Relaxed point defects in RhSe2Cl7 (P21/c)

Each is one defect in a periodic cell, named by the atoms that it adds and removes. Nearby atoms may have rearranged, and its site needn't be the most stable one. Unless it was free, the lattice is the bulk crystal's, which may come from another functional.

Br in place of one Se atom (BrCl56Rh8Se15, charge +1), loosely relaxed in r2SCAN+rVV10:
80
Lattice="-9.5556 0 -7.952 0 -12.8937 0 -5.1947 0 12.6466" pbc="T T T"
Cl -9.032 -9.266 -7.072
Rh -8.973 -11.586 -7.036
Cl -8.742 -1.066 -6.98
Br -7.313 -10.965 -5.359
Cl -10.457 -3.448 -5.12
Cl -6.381 -12.861 -4.806
Se -10.83 -5.327 -4.159
Cl -10.115 -12.857 -3.891
Cl -7.261 -4.896 -3.439
Cl -8.537 -9.323 -3.266
Cl -4.537 -10.074 -3.216
Rh -4.188 -7.78 -3.08
Cl -3.86 -5.408 -3.054
Cl -9.394 -7.736 -2.25
Cl -8.905 -2.605 -1.915
Se -2.382 -8.562 -1.793
Se -5.988 -7.414 -1.582
Cl -6.598 -12.679 -1.394
Cl -5.689 -2.909 -1.021
Cl -11.631 -10.215 -0.939
Cl -10.993 -5.576 -0.863
Rh -11.41 -7.937 -0.764
Cl -6.398 -9.221 -0.462
Cl -10.824 -0.35 -0.468
Cl -5.143 -6.251 0.03
Se -9.737 -2.15 0.034
Cl -3.097 -9.149 0.169
Se -6.023 -1.142 0.186
Cl -2.531 -1.502 0.455
Se -9.739 -8.61 0.821
Cl -13.107 -2.925 1.234
Cl -8.368 -11.963 1.448
Cl -8.812 -6.736 1.353
Rh -8.017 -1.434 1.472
Cl -7.761 -3.746 1.603
Cl -5.01 -11.473 1.814
Cl -2.089 -6.46 2.138
Cl -12.698 -6.321 2.119
Cl -4.216 -3.717 2.145
Se -1.358 -11.877 2.307
Se -13.403 -1.111 2.388
Cl -10.649 -9.182 2.671
Cl -9.921 -1.549 2.889
Cl -7.091 -9.24 3.141
Cl -1.92 -9.981 3.2
Rh -6.878 -11.551 3.302
Cl -6.588 -1.025 3.379
Cl -5.876 -6.282 3.48
Cl -12.405 -11.577 4.041
Se -4.937 -4.422 4.06
Cl -11.526 -3.784 4.403
Se -8.815 -11.828 4.673
Se -5.084 -10.855 4.66
Cl -9.321 -6.587 4.777
Cl -4.085 -12.684 5.243
Cl -3.251 -7.537 5.254
Rh -3.081 -5.137 5.326
Cl -8.255 -3.523 5.257
Cl -2.954 -2.833 5.51
Cl -9.193 -9.99 5.742
Cl -13.354 -6.168 5.777
Se -12.344 -4.333 6.327
Cl -8.119 -0.122 6.333
Se -8.635 -5.322 6.39
Cl -5.844 -10.222 6.594
Cl -4.841 -5.16 6.932
Rh -10.584 -5.002 7.745
Cl -10.912 -7.359 7.75
Cl -10.306 -2.687 7.863
Cl -7.551 -7.919 8.045
Cl -6.76 -2.582 8.307
Se -3.817 -7.604 8.478
Cl -4.564 -12.723 8.75
Cl -4.186 -9.392 9.641
Cl -8.481 -0.142 9.738
Se -7.56 -2.032 10.252
Cl -6.468 -6.783 11.379
Rh -5.805 -1.403 11.691
Cl -6.079 -11.907 11.765
Cl -5.621 -3.709 11.775

Br in place of one Se atom (BrCl56Rh8Se15, charge -1), loosely relaxed in r2SCAN+rVV10:
80
Lattice="-9.5556 0 -7.952 0 -12.8937 0 -5.1947 0 12.6466" pbc="T T T"
Cl -9.209 -9.265 -7.217
Rh -8.91 -11.526 -6.951
Cl -8.714 -1.037 -6.89
Br -7.092 -11.22 -5.228
Cl -10.44 -3.497 -4.994
Cl -8.051 -9.469 -3.898
Cl -9.946 -12.857 -3.758
Se -10.811 -5.305 -3.848
Cl -7.258 -5.184 -3.497
Cl -4.364 -10.227 -3.203
Rh -4.206 -7.909 -3.096
Cl -3.909 -5.539 -3.061
Cl -9.798 -7.729 -2.101
Se -6.281 -7.723 -1.904
Cl -9.019 -2.726 -1.866
Cl -6.904 -12.779 -1.69
Se -2.503 -8.538 -1.584
Cl -1.504 -6.682 -1.072
Cl -5.715 -2.896 -1.124
Cl -11.766 -10.067 -0.793
Cl -0.934 -11.905 -0.738
Cl -6.529 -9.455 -0.63
Rh -11.656 -7.746 -0.649
Cl -11.42 -5.368 -0.615
Cl -10.799 -0.306 -0.445
Cl -5.768 -6.32 -0.302
Se -6.076 -1.049 -0.06
Se -9.759 -2.125 0.095
Cl -3.358 -8.988 0.351
Cl -2.536 -1.538 0.53
Se -9.874 -8.437 0.734
Cl -8.946 -6.58 1.343
Cl -13.093 -2.875 1.314
Cl -8.27 -11.914 1.408
Rh -7.942 -1.384 1.403
Cl -7.682 -3.688 1.54
Cl -4.887 -11.444 1.732
Cl -4.104 -3.82 2.011
Cl -12.852 -6.274 2.352
Se -1.199 -11.831 2.462
Cl -1.869 -6.59 2.475
Se -13.382 -1.043 2.499
Cl -10.648 -9.107 2.648
Cl -9.794 -1.516 2.902
Cl -7.005 -9.209 3.086
Rh -6.74 -11.509 3.241
Cl -6.426 -0.989 3.247
Cl -5.907 -6.245 3.322
Cl -1.733 -9.96 3.397
Se -4.975 -4.383 3.91
Cl -12.49 -11.522 3.967
Cl -11.539 -3.857 4.39
Se -4.963 -10.755 4.59
Se -8.579 -11.876 4.714
Cl -9.259 -6.577 4.684
Cl -3.952 -12.565 5.214
Cl -8.282 -3.515 5.31
Cl -3.552 -7.392 5.405
Rh -3.254 -5.026 5.387
Cl -3.074 -2.711 5.479
Cl -9.059 -10.036 5.72
Cl -13.271 -6.357 5.743
Se -12.333 -4.491 6.312
Cl -7.602 -0.064 6.321
Se -8.613 -5.375 6.368
Cl -5.749 -10.091 6.503
Cl -10.895 -0.088 6.629
Cl -5.168 -4.929 6.794
Cl -10.725 -7.551 7.576
Rh -10.552 -5.174 7.701
Cl -10.451 -2.878 7.896
Cl -7.439 -7.974 8.191
Cl -6.771 -2.631 8.425
Se -4.032 -7.495 8.673
Cl -4.577 -12.687 8.84
Cl -4.354 -9.326 9.762
Cl -8.562 -0.243 9.83
Se -7.545 -2.072 10.382
Rh -5.786 -1.372 11.805
Cl -5.556 -3.689 11.882

Br in place of one Se atom (BrCl56Rh8Se15, atomic moments summing to 0.9 μB), loosely relaxed in r2SCAN+rVV10:
80
Lattice="-9.5556 0 -7.952 0 -12.8937 0 -5.1947 0 12.6466" pbc="T T T"
Cl -9.204 -9.293 -7.241
Rh -8.915 -11.539 -6.95
Cl -8.722 -1.038 -6.877
Br -7.189 -11.26 -5.168
Cl -10.45 -3.488 -4.986
Cl -8.062 -9.334 -4.081
Se -10.823 -5.304 -3.864
Cl -10.021 -12.864 -3.771
Cl -7.267 -5.139 -3.494
Cl -4.427 -10.199 -3.265
Rh -4.205 -7.889 -3.107
Cl -3.907 -5.522 -3.062
Cl -9.749 -7.79 -2.133
Se -6.244 -7.677 -1.866
Cl -9.017 -2.725 -1.858
Cl -6.887 -12.803 -1.681
Se -2.495 -8.538 -1.615
Cl -1.509 -6.686 -1.08
Cl -5.706 -2.918 -1.093
Cl -11.766 -10.102 -0.8
Cl -0.917 -11.922 -0.729
Cl -6.544 -9.455 -0.674
Rh -11.613 -7.791 -0.679
Cl -11.377 -5.409 -0.646
Cl -10.796 -0.312 -0.433
Cl -5.7 -6.334 -0.249
Se -6.076 -1.071 -0.036
Se -9.753 -2.131 0.102
Cl -3.351 -9.034 0.308
Cl -2.517 -1.546 0.548
Se -9.853 -8.47 0.748
Cl -8.929 -6.605 1.329
Cl -13.102 -2.882 1.291
Cl -8.257 -11.921 1.405
Rh -7.94 -1.393 1.421
Cl -7.694 -3.698 1.566
Cl -4.884 -11.437 1.74
Cl -4.119 -3.822 2.029
Cl -12.856 -6.268 2.304
Cl -1.879 -6.574 2.445
Se -1.269 -11.835 2.459
Se -13.383 -1.073 2.479
Cl -10.656 -9.098 2.656
Cl -9.795 -1.505 2.919
Cl -7.008 -9.213 3.073
Rh -6.734 -11.51 3.24
Cl -5.905 -6.263 3.339
Cl -6.416 -0.988 3.257
Cl -1.737 -9.947 3.375
Se -4.985 -4.394 3.926
Cl -12.45 -11.535 4.028
Cl -11.533 -3.814 4.404
Se -4.964 -10.759 4.603
Se -8.583 -11.869 4.7
Cl -9.264 -6.542 4.69
Cl -3.957 -12.57 5.225
Cl -8.273 -3.483 5.322
Cl -3.517 -7.419 5.383
Rh -3.252 -5.045 5.385
Cl -3.087 -2.73 5.496
Cl -9.071 -10.03 5.711
Cl -13.258 -6.341 5.712
Se -12.354 -4.473 6.302
Cl -7.646 -0.066 6.326
Se -8.605 -5.342 6.364
Cl -5.763 -10.102 6.509
Cl -5.145 -4.972 6.823
Cl -10.963 -0.096 6.771
Cl -10.738 -7.485 7.577
Rh -10.563 -5.123 7.707
Cl -10.386 -2.844 7.979
Cl -7.453 -7.962 8.166
Cl -6.773 -2.615 8.433
Se -4.006 -7.507 8.632
Cl -4.584 -12.687 8.852
Cl -4.342 -9.326 9.741
Cl -8.526 -0.199 9.856
Se -7.554 -2.06 10.383
Rh -5.785 -1.392 11.802
Cl -5.547 -3.699 11.879

Br in place of one Se atom (BrCl56Rh8Se15, charge +1), relaxed in HSE06:
80
Lattice="-9.5556 0 -7.952 0 -12.8937 0 -5.1947 0 12.6466" pbc="T T T"
Rh -8.953 -11.598 -7.065
Cl -9.022 -9.299 -7.051
Cl -8.742 -1.056 -7.004
Br -7.314 -10.977 -5.371
Cl -10.484 -3.469 -5.111
Cl -6.389 -12.81 -4.771
Se -10.833 -5.326 -4.157
Cl -10.091 -12.852 -3.9
Cl -7.258 -4.888 -3.46
Cl -4.487 -10.063 -3.182
Cl -8.637 -9.33 -3.156
Rh -4.16 -7.787 -3.089
Cl -3.866 -5.433 -3.073
Cl -9.389 -7.728 -2.257
Cl -8.925 -2.567 -1.887
Se -2.361 -8.562 -1.79
Se -5.988 -7.406 -1.59
Cl -6.606 -12.673 -1.38
Cl -5.719 -2.869 -1.011
Cl -11.584 -10.188 -0.909
Cl -11.01 -5.582 -0.883
Rh -11.396 -7.919 -0.787
Cl -6.381 -9.192 -0.482
Cl -10.8 -0.339 -0.46
Cl -5.168 -6.233 -0.007
Se -9.747 -2.135 0.05
Cl -3.096 -9.097 0.156
Se -6.017 -1.12 0.177
Cl -2.52 -1.52 0.432
Se -9.741 -8.585 0.819
Cl -8.834 -6.73 1.35
Cl -13.13 -2.896 1.259
Cl -8.353 -11.967 1.466
Cl -7.79 -3.712 1.549
Rh -8.022 -1.418 1.48
Cl -5.005 -11.464 1.838
Cl -12.714 -6.327 2.065
Cl -2.086 -6.455 2.172
Cl -4.224 -3.748 2.178
Se -1.339 -11.915 2.305
Se -13.391 -1.097 2.396
Cl -10.664 -9.123 2.644
Cl -9.908 -1.57 2.856
Cl -1.909 -10.041 3.169
Cl -7.062 -9.267 3.157
Rh -6.859 -11.559 3.28
Cl -6.588 -1.014 3.347
Cl -5.873 -6.26 3.483
Cl -12.422 -11.556 4.026
Se -4.947 -4.422 4.079
Cl -11.529 -3.842 4.426
Se -5.079 -10.856 4.647
Se -8.812 -11.845 4.663
Cl -9.315 -6.588 4.807
Cl -4.076 -12.662 5.218
Cl -3.25 -7.526 5.273
Rh -3.099 -5.141 5.345
Cl -8.271 -3.559 5.288
Cl -2.986 -2.858 5.495
Cl -9.176 -10.026 5.713
Cl -13.329 -6.171 5.8
Se -12.339 -4.346 6.345
Cl -8.103 -0.123 6.299
Se -8.627 -5.343 6.402
Cl -5.851 -10.283 6.57
Cl -4.843 -5.146 6.909
Cl -10.896 -7.373 7.781
Rh -10.588 -5.031 7.766
Cl -10.354 -2.737 7.832
Cl -7.545 -7.952 8.075
Cl -6.762 -2.55 8.34
Se -3.815 -7.606 8.447
Cl -4.549 -12.73 8.772
Cl -4.157 -9.37 9.592
Cl -8.475 -0.16 9.743
Se -7.563 -2.029 10.266
Cl -6.48 -6.787 11.383
Cl -5.65 -3.677 11.746
Rh -5.815 -1.388 11.706
Cl -6.073 -11.914 11.78

Br in place of one Se atom (BrCl56Rh8Se15, atomic moments summing to 0.8 μB), loosely relaxed in HSE06:
80
Lattice="-9.5556 0 -7.952 0 -12.8937 0 -5.1947 0 12.6466" pbc="T T T"
Cl -9.213 -9.297 -7.212
Rh -8.941 -11.559 -7.011
Cl -8.696 -1.03 -6.954
Br -7.324 -11.193 -5.166
Cl -10.496 -3.522 -5.033
Se -10.825 -5.329 -3.958
Cl -10.202 -0.084 -3.945
Cl -8.169 -9.058 -3.649
Cl -7.226 -5.076 -3.51
Cl -4.366 -10.15 -3.164
Rh -4.15 -7.86 -3.089
Cl -3.865 -5.505 -3.081
Cl -9.633 -7.746 -2.138
Cl -8.975 -2.675 -1.891
Se -6.142 -7.574 -1.753
Cl -6.875 -12.759 -1.639
Se -2.42 -8.541 -1.641
Cl -1.437 -6.711 -1.114
Cl -5.704 -2.846 -1.076
Cl -11.688 -10.117 -0.809
Rh -11.533 -7.828 -0.729
Cl -11.287 -5.47 -0.713
Cl -6.454 -9.338 -0.587
Cl -10.782 -0.332 -0.517
Cl -5.457 -6.304 -0.157
Se -9.76 -2.134 0.035
Se -6.087 -1.032 -0.025
Cl -3.25 -9.034 0.274
Cl -2.493 -1.519 0.487
Se -9.824 -8.503 0.769
Cl -8.887 -6.662 1.325
Cl -13.075 -2.854 1.327
Cl -8.315 -11.934 1.411
Rh -7.997 -1.389 1.405
Cl -7.755 -3.677 1.482
Cl -4.969 -11.408 1.807
Cl -4.168 -3.851 2.081
Cl -12.828 -6.301 2.23
Se -1.343 -11.83 2.341
Cl -1.941 -6.567 2.389
Se -13.347 -1.054 2.473
Cl -10.678 -9.069 2.637
Cl -9.829 -1.551 2.854
Cl -7.062 -9.247 3.139
Rh -6.824 -11.533 3.237
Cl -6.516 -0.989 3.235
Cl -1.755 -10.002 3.356
Cl -5.894 -6.278 3.402
Se -4.977 -4.429 3.979
Cl -12.418 -11.495 4.068
Cl -11.508 -3.884 4.422
Se -5.061 -10.82 4.627
Se -8.737 -11.876 4.659
Cl -9.271 -6.58 4.729
Cl -4.122 -12.636 5.267
Cl -8.249 -3.565 5.316
Cl -3.438 -7.455 5.374
Rh -3.216 -5.089 5.394
Cl -3.077 -2.798 5.476
Cl -9.157 -10.066 5.699
Cl -13.23 -6.326 5.75
Se -12.315 -4.477 6.326
Cl -7.895 -0.122 6.268
Se -8.587 -5.391 6.369
Cl -5.865 -10.177 6.512
Cl -5.055 -5.027 6.842
Cl -11.117 -12.8 7.16
Cl -10.728 -7.479 7.655
Rh -10.539 -5.13 7.729
Cl -10.388 -2.844 7.881
Cl -7.44 -7.979 8.189
Cl -6.722 -2.56 8.414
Se -3.941 -7.539 8.577
Cl -4.499 -12.693 8.841
Cl -4.279 -9.333 9.67
Cl -8.516 -0.233 9.818
Se -7.523 -2.058 10.348
Cl -6.065 -11.899 11.829
Cl -5.565 -3.651 11.834
Rh -5.778 -1.363 11.773

Br in place of one Se atom (BrCl56Rh8Se15, charge -1), loosely relaxed in HSE06:
80
Lattice="-9.5556 0 -7.952 0 -12.8937 0 -5.1947 0 12.6466" pbc="T T T"
Cl -9.217 -9.293 -7.244
Rh -8.88 -11.537 -6.975
Cl -8.72 -1.031 -6.911
Br -7.083 -11.225 -5.241
Cl -10.462 -3.523 -4.96
Cl -8.062 -9.524 -3.931
Cl -9.947 -12.853 -3.773
Se -10.807 -5.315 -3.841
Cl -7.259 -5.16 -3.51
Cl -4.324 -10.199 -3.16
Rh -4.188 -7.905 -3.112
Cl -3.916 -5.552 -3.077
Cl -9.787 -7.76 -2.071
Se -6.28 -7.724 -1.911
Cl -9.019 -2.684 -1.84
Cl -6.894 -12.791 -1.669
Se -2.493 -8.533 -1.591
Cl -1.514 -6.688 -1.087
Cl -5.722 -2.867 -1.092
Cl -11.737 -10.039 -0.758
Cl -0.91 -11.907 -0.718
Cl -6.519 -9.444 -0.669
Rh -11.641 -7.738 -0.667
Cl -11.43 -5.38 -0.635
Cl -10.781 -0.314 -0.436
Cl -5.774 -6.342 -0.336
Se -6.072 -1.035 -0.055
Se -9.758 -2.119 0.104
Cl -3.353 -8.959 0.323
Cl -2.523 -1.542 0.52
Se -9.873 -8.428 0.728
Cl -8.957 -6.588 1.342
Cl -8.26 -11.927 1.423
Cl -13.117 -2.84 1.351
Rh -7.953 -1.378 1.418
Cl -7.712 -3.664 1.51
Cl -4.89 -11.417 1.754
Cl -4.104 -3.865 2.028
Cl -12.869 -6.278 2.329
Se -1.184 -11.845 2.467
Cl -1.855 -6.583 2.501
Se -13.379 -1.034 2.508
Cl -10.655 -9.063 2.624
Cl -9.786 -1.536 2.872
Cl -6.972 -9.235 3.109
Rh -6.732 -11.52 3.218
Cl -6.433 -0.98 3.219
Cl -5.885 -6.245 3.333
Cl -1.723 -9.994 3.367
Se -4.973 -4.394 3.914
Cl -12.497 -11.503 3.96
Cl -11.538 -3.89 4.423
Se -4.965 -10.762 4.572
Se -8.585 -11.894 4.703
Cl -9.248 -6.568 4.72
Cl -3.97 -12.555 5.202
Cl -8.292 -3.54 5.345
Cl -3.54 -7.382 5.425
Rh -3.268 -5.033 5.407
Cl -3.106 -2.739 5.449
Cl -9.048 -10.068 5.685
Cl -13.26 -6.34 5.748
Se -12.337 -4.493 6.329
Cl -7.621 -0.059 6.294
Se -8.614 -5.38 6.38
Cl -5.744 -10.121 6.471
Cl -10.943 -0.082 6.607
Cl -5.166 -4.917 6.768
Cl -10.725 -7.535 7.606
Rh -10.573 -5.175 7.73
Cl -10.479 -2.894 7.878
Cl -7.442 -7.986 8.222
Cl -6.769 -2.589 8.459
Se -4.034 -7.484 8.669
Cl -4.56 -12.684 8.876
Cl -4.344 -9.301 9.734
Cl -8.558 -0.252 9.846
Se -7.547 -2.059 10.395
Rh -5.801 -1.361 11.83
Cl -5.591 -3.653 11.859

Ru in place of one Rh atom (Cl56Rh7RuSe16, charge -1), loosely relaxed in r2SCAN+rVV10:
80
Lattice="-9.5556 0 -7.952 0 -12.8937 0 -5.1947 0 12.6466" pbc="T T T"
Cl -9.281 -9.15 -7.393
Ru -8.989 -11.476 -7.052
Cl -8.66 -0.991 -7.003
Se -7.277 -10.818 -5.684
Cl -6.128 -12.62 -5.088
Cl -10.42 -3.506 -4.999
Se -10.801 -5.341 -3.92
Cl -10.128 -0.069 -3.933
Cl -7.944 -10.176 -3.682
Cl -7.252 -5.04 -3.435
Cl -4.285 -10.147 -3.096
Rh -4.145 -7.831 -3.012
Cl -3.897 -5.448 -3.031
Cl -3.429 -0.341 -2.853
Cl -9.647 -7.864 -2.109
Cl -8.967 -2.705 -1.874
Se -6.108 -7.56 -1.699
Cl -6.827 -12.757 -1.61
Se -2.389 -8.48 -1.57
Cl -1.464 -6.592 -1.054
Cl -5.699 -2.898 -1.082
Cl -11.724 -10.119 -0.803
Rh -11.554 -7.804 -0.688
Cl -11.288 -5.429 -0.677
Cl -6.46 -9.361 -0.552
Cl -10.755 -0.279 -0.504
Cl -5.465 -6.278 -0.07
Se -6.063 -1.07 0.014
Se -9.75 -2.106 0.057
Cl -3.241 -9.024 0.339
Cl -2.494 -1.547 0.471
Se -9.793 -8.507 0.71
Cl -8.819 -6.66 1.29
Cl -13.044 -2.896 1.284
Cl -8.296 -11.919 1.414
Rh -7.967 -1.391 1.428
Cl -7.721 -3.695 1.564
Cl -4.937 -11.433 1.785
Cl -4.135 -3.775 2.066
Se -1.235 -11.747 2.284
Cl -12.791 -6.293 2.298
Cl -1.951 -6.553 2.388
Se -13.358 -1.045 2.428
Cl -10.61 -9.103 2.633
Cl -9.814 -1.504 2.928
Cl -7.021 -9.214 3.139
Rh -6.794 -11.522 3.268
Cl -6.474 -0.995 3.29
Cl -1.728 -9.912 3.436
Cl -5.933 -6.217 3.413
Cl -12.398 -11.509 3.925
Se -4.959 -4.368 3.986
Cl -11.529 -3.892 4.397
Se -5.006 -10.805 4.635
Se -8.706 -11.835 4.678
Cl -9.309 -6.638 4.762
Cl -4.002 -12.626 5.216
Cl -8.287 -3.566 5.269
Cl -3.456 -7.434 5.367
Rh -3.192 -5.061 5.382
Cl -3.015 -2.749 5.504
Cl -9.094 -10.009 5.766
Cl -13.289 -6.345 5.782
Se -12.352 -4.464 6.321
Cl -7.936 -0.141 6.308
Se -8.632 -5.383 6.395
Cl -5.794 -10.191 6.565
Cl -5.087 -4.99 6.822
Cl -10.821 -7.493 7.74
Rh -10.577 -5.115 7.736
Cl -10.416 -2.802 7.843
Cl -7.477 -7.895 8.152
Cl -6.755 -2.65 8.372
Se -3.947 -7.518 8.609
Cl -4.534 -12.723 8.736
Cl -4.307 -9.337 9.701
Se -7.526 -2.125 10.349
Cl -6.156 -11.928 11.671
Rh -5.754 -1.372 11.718
Cl -5.487 -3.688 11.871

Ru in place of one Rh atom (Cl56Rh7RuSe16, charge +1), loosely relaxed in r2SCAN+rVV10:
80
Lattice="-9.5556 0 -7.952 0 -12.8937 0 -5.1947 0 12.6466" pbc="T T T"
Ru -9.159 -11.742 -7.24
Cl -9.155 -9.43 -7.149
Cl -8.547 -1.028 -6.833
Se -7.249 -10.918 -5.799
Cl -10.461 -3.59 -5.036
Cl -10.31 -0.238 -4.096
Cl -8 -10.318 -3.873
Se -10.846 -5.414 -3.933
Cl -7.248 -4.996 -3.459
Cl -4.38 -10.128 -3.175
Rh -4.184 -7.813 -3.055
Cl -3.881 -5.446 -3.035
Cl -3.432 -0.278 -2.765
Cl -9.707 -7.972 -2.221
Cl -8.899 -2.686 -1.923
Se -2.414 -8.513 -1.683
Se -6.103 -7.505 -1.658
Cl -6.789 -12.771 -1.613
Cl -1.353 -6.713 -1.096
Cl -5.616 -2.9 -1.035
Cl -11.8 -10.14 -0.83
Rh -11.557 -7.833 -0.721
Cl -11.224 -5.468 -0.711
Cl -6.489 -9.355 -0.614
Cl -10.71 -0.253 -0.582
Cl -5.341 -6.329 -0.01
Se -9.724 -2.095 -0.012
Se -6.057 -1.068 0.042
Cl -3.181 -9.118 0.264
Cl -2.392 -1.354 0.619
Se -9.783 -8.552 0.656
Cl -8.753 -6.728 1.19
Cl -13.095 -2.872 1.308
Cl -8.278 -11.909 1.407
Rh -7.976 -1.39 1.408
Cl -7.772 -3.699 1.516
Cl -4.938 -11.423 1.785
Cl -4.19 -3.796 2.08
Se -1.507 -11.889 2.246
Cl -12.708 -6.264 2.288
Cl -2.042 -6.623 2.388
Se -13.191 -1 2.417
Cl -10.555 -9.094 2.612
Cl -9.843 -1.497 2.883
Cl -6.985 -9.21 3.162
Rh -6.788 -11.52 3.278
Cl -6.494 -1.002 3.283
Cl -1.671 -10.027 3.358
Cl -5.993 -6.174 3.488
Cl -12.464 -11.612 3.887
Se -4.965 -4.352 4.031
Cl -11.539 -3.775 4.429
Se -8.703 -11.843 4.65
Se -5.021 -10.812 4.674
Cl -9.405 -6.572 4.689
Cl -4.037 -12.654 5.244
Cl -8.243 -3.55 5.305
Cl -3.52 -7.435 5.393
Rh -3.193 -5.069 5.411
Cl -2.948 -2.764 5.528
Cl -9.139 -10.008 5.719
Cl -13.384 -6.181 5.773
Se -8.637 -5.405 6.34
Cl -7.951 -0.13 6.306
Se -12.321 -4.387 6.369
Cl -5.838 -10.222 6.593
Cl -5.041 -4.939 6.914
Cl -11.314 -12.66 7.462
Cl -10.858 -7.459 7.72
Rh -10.552 -5.091 7.739
Cl -10.347 -2.78 7.87
Cl -7.49 -7.909 8.142
Se -3.907 -7.481 8.615
Cl -6.739 -2.585 8.553
Cl -4.425 -12.675 8.781
Cl -4.276 -9.303 9.731
Se -7.491 -2.011 10.489
Cl -6.223 -11.818 11.515
Cl -5.522 -3.458 11.869
Rh -5.627 -1.148 11.884

Ru in place of one Rh atom (Cl56Rh7RuSe16, atomic moments summing to 0.9 μB), loosely relaxed in r2SCAN+rVV10:
80
Lattice="-9.5556 0 -7.952 0 -12.8937 0 -5.1947 0 12.6466" pbc="T T T"
Cl -9.304 -9.203 -7.242
Ru -8.889 -11.443 -7.089
Cl -8.677 -0.929 -6.977
Se -7.153 -10.817 -5.643
Cl -6.15 -12.661 -5.067
Cl -10.435 -3.534 -5.01
Cl -10.117 -0.131 -3.978
Se -10.81 -5.359 -3.914
Cl -7.963 -10.187 -3.725
Cl -7.253 -5.019 -3.451
Cl -4.353 -10.144 -3.128
Rh -4.177 -7.828 -3.028
Cl -3.901 -5.453 -3.033
Cl -9.685 -7.904 -2.16
Cl -8.96 -2.694 -1.882
Se -6.136 -7.54 -1.697
Cl -6.811 -12.757 -1.602
Se -2.429 -8.496 -1.598
Cl -1.459 -6.636 -1.057
Cl -5.686 -2.898 -1.071
Cl -11.759 -10.129 -0.823
Rh -11.563 -7.816 -0.699
Cl -11.277 -5.445 -0.684
Cl -6.503 -9.35 -0.571
Cl -10.753 -0.272 -0.507
Cl -5.467 -6.278 -0.069
Se -6.056 -1.073 0.026
Se -9.745 -2.103 0.053
Cl -3.274 -9.04 0.322
Cl -2.478 -1.452 0.531
Se -9.797 -8.512 0.697
Cl -8.812 -6.671 1.261
Cl -13.078 -2.934 1.29
Cl -8.277 -11.914 1.411
Rh -7.965 -1.389 1.425
Cl -7.736 -3.695 1.556
Cl -4.914 -11.427 1.798
Cl -4.141 -3.78 2.067
Se -1.328 -11.828 2.341
Cl -12.791 -6.3 2.297
Cl -1.969 -6.58 2.399
Se -13.418 -1.096 2.382
Cl -10.593 -9.085 2.634
Cl -9.825 -1.492 2.913
Cl -7.006 -9.216 3.144
Rh -6.781 -11.525 3.269
Cl -6.47 -1 3.288
Cl -1.708 -9.988 3.41
Cl -5.934 -6.217 3.415
Cl -12.318 -11.46 4.009
Se -4.962 -4.37 3.986
Cl -11.525 -3.849 4.399
Se -8.689 -11.838 4.669
Se -5.012 -10.804 4.653
Cl -9.311 -6.628 4.75
Cl -3.994 -12.629 5.215
Cl -8.262 -3.565 5.271
Cl -3.482 -7.441 5.373
Rh -3.197 -5.067 5.387
Cl -3.004 -2.757 5.518
Cl -9.086 -10.01 5.757
Cl -13.314 -6.272 5.781
Se -12.335 -4.42 6.33
Cl -7.938 -0.146 6.304
Se -8.622 -5.384 6.384
Cl -5.807 -10.209 6.582
Cl -5.071 -4.99 6.852
Cl -10.836 -7.475 7.722
Rh -10.568 -5.102 7.732
Cl -10.385 -2.789 7.845
Cl -7.492 -7.911 8.158
Cl -6.776 -2.692 8.411
Se -3.946 -7.521 8.609
Cl -4.585 -12.772 8.697
Cl -4.316 -9.349 9.705
Cl -8.587 -0.297 9.786
Se -7.549 -2.106 10.355
Cl -6.093 -11.895 11.667
Rh -5.782 -1.364 11.733
Cl -5.545 -3.67 11.913

Ru in place of one Rh atom (Cl56Rh7RuSe16, charge -3), loosely relaxed in r2SCAN+rVV10:
80
Lattice="-9.5556 0 -7.952 0 -12.8937 0 -5.1947 0 12.6466" pbc="T T T"
Cl -9.319 -9.173 -7.382
Cl -8.618 -1.002 -7.056
Ru -8.954 -11.49 -7.03
Se -7.207 -10.826 -5.729
Cl -10.537 -3.557 -5.378
Cl -6.135 -12.632 -5.012
Se -10.662 -5.11 -3.864
Cl -9.943 -0.046 -3.859
Cl -7.883 -10.026 -3.777
Cl -7.133 -5.238 -3.525
Cl -4.179 -10.199 -3.102
Rh -4.09 -7.881 -3.025
Cl -3.866 -5.501 -3.024
Cl -3.456 -0.417 -2.874
Cl -9.506 -3.533 -2.43
Cl -9.553 -7.626 -1.979
Se -6.144 -7.684 -1.827
Cl -6.798 -12.713 -1.502
Se -2.392 -8.448 -1.481
Cl -6.083 -2.977 -1.166
Cl -1.575 -6.535 -0.915
Cl -11.52 -10.025 -0.795
Rh -11.541 -7.704 -0.658
Cl -6.474 -9.458 -0.617
Cl -11.453 -5.331 -0.591
Cl -5.703 -6.326 -0.198
Se -9.654 -1.826 -0.101
Se -6.191 -1.189 0.084
Cl -11.035 -0.135 0.075
Cl -3.32 -9.047 0.368
Cl -2.514 -1.546 0.403
Se -9.804 -8.282 0.83
Cl -13.017 -2.861 1.238
Cl -8.982 -6.362 1.418
Cl -8.265 -11.884 1.501
Rh -7.999 -1.356 1.557
Cl -4.881 -11.373 1.831
Cl -7.722 -3.648 1.777
Cl -4.164 -3.805 1.914
Cl -13.112 -6.257 2.223
Se -13.408 -1.007 2.302
Se -1.174 -11.796 2.367
Cl -1.98 -6.598 2.434
Cl -10.656 -8.911 2.739
Cl -7.067 -9.198 3.108
Rh -6.751 -11.508 3.312
Cl -5.754 -6.352 3.258
Cl -9.635 -1.349 3.274
Cl -1.666 -9.921 3.427
Cl -6.298 -0.936 3.412
Cl -12.39 -11.47 3.915
Se -4.917 -4.429 3.851
Cl -11.437 -4.034 4.311
Se -4.949 -10.712 4.615
Se -8.685 -11.831 4.701
Cl -9.002 -6.687 4.793
Cl -3.793 -12.435 5.2
Cl -3.326 -7.398 5.336
Rh -3.187 -5.005 5.347
Cl -8.225 -3.549 5.261
Cl -3.276 -2.677 5.367
Cl -13.189 -6.478 5.737
Cl -8.992 -9.972 5.828
Se -12.244 -4.593 6.251
Cl -7.93 -0.138 6.344
Se -8.465 -5.358 6.415
Cl -5.701 -10.124 6.581
Cl -5.152 -5.083 6.722
Cl -10.654 -7.581 7.642
Rh -10.467 -5.206 7.688
Cl -10.405 -2.884 7.809
Cl -7.367 -7.886 8.223
Cl -6.776 -2.772 8.381
Se -4.004 -7.574 8.505
Cl -4.792 -12.769 8.647
Cl -4.262 -9.395 9.655
Se -7.523 -2.172 10.358
Cl -6.142 -11.929 11.686
Rh -5.733 -1.379 11.682
Cl -5.442 -3.693 11.789
